Relaxed crystal structures

Ba2CaWO6 (I4/m), relaxed in PBE:
{"group": "I4/m", "cell": {"a": 5.965, "c": 8.514}, "sites": [["Ba", "4d", 0, 0.5, 0.25], ["Ca", "2b", 0, 0, 0.5], ["W", "2a", 0, 0, 0], ["O", "4e", 0, 0, 0.2283], ["O", "8h", 0.2627, 0.1924, 0]]}

Sr2CaWO6 (P21/c), relaxed in PBE:
{"group": "P2_1/n", "cell": {"a": 5.795, "b": 5.932, "c": 8.256, "beta": 90.18}, "sites": [["Sr", "4e", 0.9899, 0.0442, 0.2482], ["Ca", "2c", 0, 0.5, 0], ["W", "2b", 0.5, 0, 0], ["O", "4e", 0.0851, 0.4703, 0.2737], ["O", "4e", 0.6823, 0.2675, 0.0499], ["O", "4e", 0.2309, 0.1866, 0.9593]]}

La2WO6 (I-42m), relaxed in PBE:
{"group": "I-42m", "cell": {"a": 4.323, "c": 16.292}, "sites": [["La", "4e", 0, 0, 0.3195], ["W", "2a", 0, 0, 0], ["O", "4d", 0, 0.5, 0.25], ["O", "8i", 0.2323, 0.2323, 0.0668]]}

Y2WO6 (I-42m), relaxed in PBE:
{"group": "I-42m", "cell": {"a": 4.113, "c": 15.488}, "sites": [["Y", "4e", 0, 0, 0.3152], ["W", "2a", 0, 0, 0], ["O", "4d", 0, 0.5, 0.25], ["O", "8i", 0.2429, 0.2429, 0.0709]]}

Ca3La2W2O12 (R-3), relaxed in PBE:
{"group": "R-3", "cell": {"a": 5.757, "c": 26.93}, "sites": [["Ca", "3a", 0, 0, 0], ["Ca", "6c", 0, 0, 0.1509], ["La", "6c", 0, 0, 0.2913], ["W", "6c", 0, 0, 0.4223], ["O", "18f", 0.2843, 0.3826, 0.0408], ["O", "18f", 0.3879, 0.983, 0.1213]]}

CaYb2WO6 (P21/c), relaxed in PBE:
{"group": "P2_1/n", "cell": {"a": 5.529, "b": 5.873, "c": 8.062, "beta": 89.56}, "sites": [["Yb", "4e", 0.9799, 0.0613, 0.2417], ["Ca", "2c", 0, 0.5, 0], ["W", "2b", 0.5, 0, 0], ["O", "4e", 0.1256, 0.4389, 0.2742], ["O", "4e", 0.6648, 0.2782, 0.0784], ["O", "4e", 0.2095, 0.1759, 0.947]]}

Tm2WO6 (P42/mnm), relaxed in PBE:
{"group": "P4_2/mnm", "cell": {"a": 4.945, "c": 9.805}, "sites": [["W", "2a", 0, 0, 0], ["Tm", "4e", 0, 0, 0.3327], ["O", "4f", 0.2783, 0.2783, 0], ["O", "8j", 0.3146, 0.3146, 0.353]]}

Ba3Tm2W2O12 (P-4m2), relaxed in PBE:
{"group": "P-4m2", "cell": {"a": 5.879, "c": 8.361}, "sites": [["Ba", "1a", 0, 0, 0], ["Ba", "1b", 0.5, 0.5, 0], ["Ba", "1c", 0.5, 0.5, 0.5], ["Tm", "2g", 0, 0.5, 0.2562], ["W", "2g", 0, 0.5, 0.7474], ["O", "2g", 0, 0.5, 0.5225], ["O", "2g", 0, 0.5, 0.9887], ["O", "8l", 0.2383, 0.2723, 0.7589]]}

Ba2CaWO6 (C2/m), relaxed in PBE:
{"group": "I2/m", "cell": {"a": 6.011, "b": 5.973, "c": 8.442, "beta": 89.79}, "sites": [["Ba", "4i", 0.5024, 0, 0.2505], ["Ca", "2c", 0, 0, 0.5], ["W", "2a", 0, 0, 0], ["O", "4i", 0.0484, 0, 0.2273], ["O", "8j", 0.2265, 0.2294, 0.9746]]}
